Relaxed structures from a DFT study of hexafluorobutadiene adsorbed on bare C54-TiSi2(001)

They can include metastable forms and reference structures, such as a clean host or a free molecule. Learned potentials proposed many of the starting structures, and made any amorphous part.

A slab (64 Si and 32 Ti atoms), relaxed in vdW-DF2 with the first 48 atoms held:
96
Lattice="12.8861 0 0 -1.8106 12.8293 0 0 0 27.729" pbc="T T F"
Si 5.096 0.261 5.135
Ti 2.303 0.802 5.135
Si 12.396 1.342 5.135
Si 9.702 1.865 5.135
Ti 6.909 2.405 5.135
Si 4.116 2.946 5.135
Si 1.421 3.468 5.135
Ti 11.515 4.009 5.135
Si 8.722 4.55 5.135
Si 6.028 5.072 5.135
Ti 3.235 5.613 5.135
Si 0.442 6.154 5.135
Si 10.634 6.676 5.135
Ti 7.841 7.217 5.135
Si 5.048 7.757 5.135
Si 2.354 8.28 5.135
Ti -0.44 8.82 5.135
Si 9.654 9.361 5.135
Si 6.959 9.883 5.135
Ti 4.166 10.424 5.135
Si 1.373 10.964 5.135
Si -1.321 11.486 5.135
Ti 8.773 12.027 5.135
Si 5.979 12.568 5.135
Ti 0 0 7.319
Si 10.093 0.541 7.319
Si 7.399 1.063 7.319
Ti 4.606 1.604 7.319
Si 1.813 2.144 7.319
Si 12.005 2.666 7.319
Ti 9.212 3.207 7.319
Si 6.419 3.749 7.319
Si 3.725 4.27 7.319
Ti 0.931 4.811 7.319
Si 11.025 5.352 7.319
Si 8.331 5.873 7.319
Ti 5.538 6.415 7.319
Si 2.745 6.956 7.319
Si 0.05 7.478 7.319
Ti 10.144 8.019 7.319
Si 7.35 8.559 7.319
Si 4.656 9.081 7.319
Ti 1.864 9.622 7.319
Si -0.929 10.163 7.319
Si 9.262 10.685 7.319
Ti 6.469 11.226 7.319
Si 3.677 11.766 7.319
Si 0.982 12.288 7.319
Si 3.678 0.577 9.505
Ti 11.043 1.594 9.548
Si 8.194 2.189 9.489
Si 5.532 2.687 9.457
Si 0.001 3.765 9.52
Ti 7.408 4.856 9.543
Si 1.948 5.829 9.477
Ti -0.869 6.38 9.498
Si 9.211 7.003 9.48
Si 6.497 7.492 9.506
Ti 3.725 7.998 9.544
Si 0.941 8.561 9.481
Si 11.113 8.977 9.514
Si 2.828 10.66 9.461
Si 10.208 11.688 9.467
Si 7.272 12.35 9.456
Ti 6.416 0 9.565
Si 0.894 1.02 9.567
Ti 2.757 3.202 9.634
Si 10.267 4.232 9.552
Si 4.609 5.329 9.566
Ti 8.296 9.655 9.583
Si 5.538 10.246 9.559
Ti 0.004 11.208 9.558
Si 8.751 12.128 11.363
Ti 8.551 0.88 11.592
Ti 5.398 3.968 11.61
Si 1.147 4.823 11.629
Ti 9.643 5.605 11.579
Ti 1.646 7.302 11.582
Ti 5.979 8.844 11.623
Si 3.179 9.522 11.631
Ti 10.723 10.334 11.64
Ti 2.236 11.952 11.551
Ti 0.403 2.412 11.666
Si 10.577 3.093 11.747
Si 8.126 3.405 11.727
Si 6.814 6.356 11.687
Si 11.56 7.726 11.652
Si 9.013 8.117 11.69
Si 0.612 9.68 11.656
Si 2.891 1.342 11.768
Si 4.315 6.401 11.798
Si -0.849 12.663 11.778
Si 4.973 11.252 11.905
Si 6.051 0.585 12.25
Si 2.95 3.503 12.537
Si 8.141 10.099 12.547

A slab (64 Si and 32 Ti atoms), relaxed in optB88-vdW with the first 48 atoms held:
96
Lattice="12.6778 0 0 -1.7814 12.6219 0 0 0 27.2808" pbc="T T F"
Si 5.014 0.257 5.052
Ti 2.265 0.789 5.052
Si 12.195 1.321 5.052
Si 9.545 1.835 5.052
Ti 6.797 2.366 5.052
Si 4.05 2.899 5.052
Si 1.398 3.412 5.052
Ti 11.329 3.945 5.052
Si 8.581 4.476 5.052
Si 5.93 4.99 5.052
Ti 3.183 5.522 5.052
Si 0.434 6.054 5.052
Si 10.462 6.568 5.052
Ti 7.714 7.1 5.052
Si 4.966 7.632 5.052
Si 2.316 8.146 5.052
Ti -0.433 8.677 5.052
Si 9.498 9.21 5.052
Si 6.847 9.723 5.052
Ti 4.099 10.256 5.052
Si 1.351 10.787 5.052
Si -1.299 11.3 5.052
Ti 8.631 11.833 5.052
Si 5.883 12.365 5.052
Ti 0 0 7.201
Si 9.93 0.532 7.201
Si 7.279 1.046 7.201
Ti 4.532 1.578 7.201
Si 1.783 2.11 7.201
Si 11.811 2.623 7.201
Ti 9.063 3.156 7.201
Si 6.315 3.688 7.201
Si 3.665 4.201 7.201
Ti 0.916 4.733 7.201
Si 10.847 5.265 7.201
Si 8.196 5.779 7.201
Ti 5.448 6.311 7.201
Si 2.701 6.843 7.201
Si 0.049 7.357 7.201
Ti 9.98 7.889 7.201
Si 7.231 8.421 7.201
Si 4.581 8.934 7.201
Ti 1.834 9.466 7.201
Si -0.914 9.999 7.201
Si 9.113 10.512 7.201
Ti 6.364 11.045 7.201
Si 3.617 11.576 7.201
Si 0.966 12.089 7.201
Ti 10.87 1.577 9.334
Ti 7.255 4.733 9.334
Ti 3.642 7.888 9.334
Ti 0.027 11.044 9.334
Ti 6.339 0.001 9.444
Si 3.623 0.5 9.355
Si 0.95 0.985 9.381
Si 8.113 2.168 9.381
Si 5.442 2.653 9.356
Ti 2.725 3.156 9.444
Si 0.008 3.656 9.356
Si 10.012 4.142 9.382
Si 4.5 5.323 9.38
Si 1.827 5.809 9.356
Ti -0.891 6.311 9.443
Si 9.069 6.814 9.356
Si 6.398 7.298 9.38
Si 0.885 8.479 9.381
Si 10.888 8.966 9.357
Ti 8.172 9.467 9.444
Si 5.456 9.968 9.356
Si 2.783 10.452 9.381
Si 9.947 11.635 9.381
Si 7.273 12.121 9.356
Ti 8.513 0.839 11.476
Si 5.801 1.547 11.513
Si 3.265 1.608 11.512
Ti 0.552 2.316 11.476
Ti 4.894 3.992 11.475
Si 2.182 4.701 11.513
Si -0.354 4.765 11.512
Ti 9.614 5.473 11.476
Ti 1.282 7.149 11.476
Si 8.715 7.923 11.512
Si 11.252 7.858 11.513
Ti 6.001 8.629 11.476
Ti 10.347 10.307 11.477
Si 7.634 11.013 11.514
Si 5.098 11.075 11.513
Ti 2.386 11.783 11.476
Si 11.296 0.405 11.598
Si 10.447 2.751 11.597
Si 7.678 3.563 11.6
Si 6.825 5.91 11.596
Si 4.069 6.711 11.595
Si 3.214 9.062 11.597
Si 0.454 9.871 11.597
Si -0.398 12.219 11.595
